Relaxed structures: I4/mcm Ta2B(101) on P42/mnm MgF2(100)

4 cells of Ta2B(101) on 6 of MgF2(100), with [1-1-1] along [010]; the film is strained by −0.8% and −3.5% in the plane and +1.3% along its normal. The learned potential PET-MAD placed the film on the substrate, for up to three pairs of terminations. DFT then relaxed up to 6 Å on each side of the interface, with the rest of the substrate held and the rest of the film rigid, and the same atoms of each slab alone.

The interface (28 B, 96 F, 48 Mg and 56 Ta atoms), relaxed in r2SCAN+rVV10:
228
Lattice="0 4.5863 0 -18.16 0 0 0 0 44.8" pbc="T T F"
F -15.134 1.638 6.546
F -12.108 1.638 6.546
F -9.081 1.638 6.546
F -6.054 1.638 6.546
F -3.028 1.638 6.546
F -0.001 1.638 6.546
Mg -16.647 2.237 7.528
Mg -13.621 2.237 7.528
Mg -10.594 2.237 7.528
Mg -7.567 2.237 7.528
Mg -4.541 2.237 7.528
Mg -1.514 2.237 7.528
F -15.134 3.308 8.375
F -12.107 3.308 8.375
F -9.08 3.308 8.375
F -6.054 3.308 8.375
F -3.027 3.308 8.375
F 0 3.308 8.375
F -16.647 0.953 8.988
F -13.621 0.953 8.988
F -10.594 0.953 8.988
F -7.567 0.953 8.988
F -4.541 0.953 8.988
F -1.514 0.953 8.988
Mg -15.134 0.003 9.866
Mg -12.107 0.003 9.866
Mg -9.081 0.003 9.866
Mg -6.054 0.003 9.866
Mg -3.027 0.003 9.866
Mg -0.001 0.003 9.866
F -16.647 3.659 10.754
F -13.62 3.659 10.754
F -10.594 3.659 10.754
F -7.567 3.659 10.754
F -4.54 3.659 10.754
F -1.514 3.659 10.754
F -15.133 1.375 11.275
F -12.107 1.375 11.275
F -9.08 1.375 11.275
F -6.053 1.375 11.275
F -3.027 1.375 11.275
F 0 1.375 11.275
Mg -16.647 2.293 12.176
Mg -13.62 2.293 12.176
Mg -10.593 2.293 12.176
Mg -7.567 2.293 12.176
Mg -4.54 2.293 12.176
Mg -1.513 2.293 12.176
F -15.133 3.198 13.081
F -12.107 3.198 13.081
F -9.08 3.198 13.081
F -6.053 3.198 13.081
F -3.027 3.198 13.081
F 0 3.198 13.081
F -16.647 0.905 13.564
F -13.62 0.905 13.564
F -10.593 0.905 13.564
F -7.567 0.905 13.564
F -4.54 0.905 13.564
F -1.513 0.905 13.564
Mg -15.133 0 14.469
Mg -12.107 0 14.469
Mg -9.08 0 14.469
Mg -6.053 0 14.469
Mg -3.027 0 14.469
Mg 0 0 14.469
F -16.647 3.682 15.374
F -13.62 3.682 15.374
F -10.593 3.682 15.374
F -7.567 3.682 15.374
F -4.54 3.682 15.374
F -1.513 3.682 15.374
F -15.133 1.388 15.857
F -12.107 1.388 15.857
F -9.08 1.388 15.857
F -6.053 1.388 15.857
F -3.027 1.388 15.857
F 0 1.388 15.857
Mg -16.647 2.293 16.762
Mg -13.62 2.293 16.762
Mg -10.593 2.293 16.762
Mg -7.567 2.293 16.762
Mg -4.54 2.293 16.762
Mg -1.513 2.293 16.762
F -15.133 3.198 17.667
F -12.107 3.198 17.667
F -9.08 3.198 17.667
F -6.053 3.198 17.667
F -3.027 3.198 17.667
F 0 3.198 17.667
F -16.647 0.905 18.151
F -13.62 0.905 18.151
F -10.593 0.905 18.151
F -7.567 0.905 18.151
F -4.54 0.905 18.151
F -1.513 0.905 18.151
Mg -15.133 0 19.055
Mg -12.107 0 19.055
Mg -9.08 0 19.055
Mg -6.053 0 19.055
Mg -3.027 0 19.055
Mg 0 0 19.055
F -16.654 3.677 19.93
F -13.625 3.651 19.916
F -10.59 3.652 19.988
F -7.567 3.659 19.991
F -4.537 3.682 19.959
F -1.504 3.695 19.963
F -6.078 1.384 20.431
F -2.985 1.397 20.419
F -18.133 1.406 20.458
F -15.137 1.35 20.513
F -12.098 1.367 20.492
F -9.12 1.367 20.499
Mg -13.596 2.311 21.346
Mg -4.549 2.261 21.303
Mg -1.47 2.328 21.348
Mg -7.595 2.227 21.419
Mg -16.655 2.362 21.354
Mg -10.608 2.284 21.486
F -15.122 3.309 22.142
F -3.027 3.146 22.224
F -12.17 3.281 22.246
F -6.04 3.117 22.3
F -18.142 3.327 22.269
F -9.051 3.131 22.399
F -4.492 0.783 22.571
F -7.595 0.718 22.762
F -1.465 1.01 22.772
F -16.651 1.086 22.837
F -10.652 0.852 22.938
F -13.567 1.054 22.881
Mg -2.991 0.006 23.466
Mg -15.125 0.107 23.485
Mg -5.99 4.507 23.655
Mg -18.081 0.109 23.801
Mg -12.149 4.491 23.864
Mg -9.132 4.541 23.88
F -10.788 3.157 24.374
F -5.85 1.625 24.527
F -16.46 3.742 24.519
F -1.559 3.882 24.513
F -13.85 3.752 24.56
F -4.328 3.883 24.668
Ta -10.616 2.471 26.373
Ta -1.482 0.116 26.541
Ta -6.214 1.362 26.484
Ta -15.155 3.569 26.46
Ta -4.355 3.591 26.941
B -11.188 0.153 26.968
Ta -8.832 0.166 26.977
B -15.688 1.226 26.982
Ta -13.361 1.279 27.043
Ta -17.938 2.336 27.002
B -2.08 2.315 27.049
B -6.641 3.598 27.031
Ta -17.32 0.09 28.311
Ta -3.724 1.278 28.3
Ta -8.246 2.435 28.328
Ta -12.761 3.564 28.307
B -10.377 3.695 28.44
B -14.925 0.228 28.47
B -1.316 1.378 28.542
B -5.845 2.56 28.517
Ta -6.354 0.2 29.014
Ta -10.886 1.339 28.965
Ta -15.428 2.476 28.968
Ta -1.836 3.62 28.983
Ta -8.788 0.081 30.178
Ta -13.315 1.218 30.158
Ta -17.855 2.364 30.17
Ta -4.244 3.523 30.181
B -0.249 0.056 30.563
B -4.787 1.218 30.573
B -9.332 2.355 30.574
B -13.869 3.498 30.558
Ta -15.998 0.086 30.798
Ta -2.389 1.235 30.809
Ta -6.923 2.387 30.808
Ta -11.457 3.529 30.794
Ta -6.315 0.061 32.075
Ta -10.855 1.208 32.075
Ta -15.395 2.354 32.075
Ta -1.775 3.501 32.075
B -3.888 0.059 32.381
B -8.428 1.205 32.381
B -12.968 2.352 32.381
B -17.508 3.498 32.381
Ta -13.578 0.052 32.693
Ta -18.118 1.199 32.693
Ta -4.498 2.346 32.693
Ta -9.038 3.492 32.693
Ta -15.965 0.062 33.968
Ta -2.345 1.208 33.968
Ta -6.885 2.355 33.968
Ta -11.425 3.502 33.968
B -7.556 0.106 34.13
B -12.096 1.252 34.13
B -16.636 2.399 34.13
B -3.016 3.546 34.13
Ta -5.113 0.019 34.584
Ta -9.653 1.166 34.584
Ta -14.193 2.313 34.584
Ta -0.573 3.459 34.584
Ta -17.964 1.132 35.797
Ta -4.344 2.278 35.797
Ta -8.884 3.425 35.797
Ta -13.424 4.572 35.797
B -15.512 1.021 36.273
B -1.893 2.168 36.273
B -6.433 3.314 36.273
B -10.973 4.461 36.273
Ta -7.183 1.062 36.445
Ta -11.723 2.209 36.445
Ta -16.262 3.355 36.445
Ta -2.642 4.502 36.445
B -14.72 0.034 37.784
Ta -9.612 1.096 37.752
B -1.099 1.18 37.784
Ta -14.152 2.243 37.752
B -5.639 2.327 37.784
Ta -0.532 3.389 37.752
B -10.18 3.473 37.784
Ta -5.072 4.536 37.752
Ta -16.848 1.061 38.249
Ta -3.228 2.208 38.249
Ta -7.767 3.354 38.249
Ta -12.307 4.501 38.249

The strained slab of I4/mcm Ta2B(101) alone (28 B and 56 Ta atoms), relaxed in r2SCAN+rVV10:
84
Lattice="0 4.5863 0 -18.16 0 0 0 0 25.6" pbc="T T F"
Ta -1.55 0.16 6.938
Ta -6.089 1.306 6.938
Ta -10.629 2.453 6.938
Ta -15.169 3.599 6.938
B -11.143 0.112 7.429
Ta -8.841 0.146 7.439
B -15.683 1.259 7.429
Ta -13.381 1.293 7.44
Ta -17.921 2.439 7.44
B -2.063 2.406 7.429
B -6.603 3.552 7.429
Ta -4.301 3.586 7.439
Ta -17.315 0.149 8.727
Ta -3.695 1.296 8.727
Ta -8.235 2.442 8.727
Ta -12.775 3.589 8.727
B -14.917 0.284 8.925
B -1.297 1.431 8.925
B -5.837 2.578 8.925
B -10.377 3.724 8.925
Ta -6.343 0.229 9.399
Ta -10.883 1.375 9.399
Ta -15.423 2.522 9.399
Ta -1.803 3.669 9.399
Ta -8.768 0.1 10.591
Ta -13.309 1.246 10.591
Ta -17.849 2.393 10.591
Ta -4.229 3.539 10.591
B -0.236 0.086 10.992
B -4.776 1.233 10.992
B -9.316 2.38 10.992
B -13.856 3.526 10.992
Ta -15.991 0.113 11.227
Ta -2.371 1.26 11.227
Ta -6.911 2.407 11.227
Ta -11.451 3.553 11.227
Ta -6.3 0.082 12.499
Ta -10.84 1.228 12.499
Ta -15.38 2.375 12.499
Ta -1.76 3.521 12.499
B -3.872 0.079 12.805
B -8.412 1.226 12.805
B -12.952 2.372 12.805
B -17.492 3.519 12.805
Ta -13.562 0.073 13.117
Ta -18.102 1.22 13.117
Ta -4.482 2.366 13.117
Ta -9.022 3.513 13.117
Ta -15.949 0.083 14.392
Ta -2.329 1.229 14.392
Ta -6.869 2.376 14.392
Ta -11.409 3.522 14.392
B -7.541 0.127 14.554
B -12.081 1.273 14.554
B -16.62 2.42 14.554
B -3.001 3.566 14.554
Ta -5.097 0.04 15.008
Ta -9.637 1.187 15.008
Ta -14.177 2.333 15.008
Ta -0.557 3.48 15.008
Ta -13.408 0.006 16.221
Ta -17.948 1.153 16.221
Ta -4.328 2.299 16.221
Ta -8.868 3.446 16.221
B -15.497 1.042 16.696
B -1.877 2.188 16.696
B -6.417 3.335 16.696
B -10.957 4.482 16.696
Ta -7.167 1.083 16.869
Ta -11.707 2.229 16.869
Ta -16.247 3.376 16.869
Ta -2.627 4.523 16.869
B -14.704 0.054 18.208
Ta -9.596 1.117 18.176
B -1.084 1.201 18.208
Ta -14.136 2.264 18.176
B -5.624 2.347 18.208
Ta -0.516 3.41 18.176
B -10.164 3.494 18.208
Ta -5.056 4.557 18.176
Ta -16.832 1.082 18.673
Ta -3.212 2.228 18.673
Ta -7.752 3.375 18.673
Ta -12.292 4.522 18.673
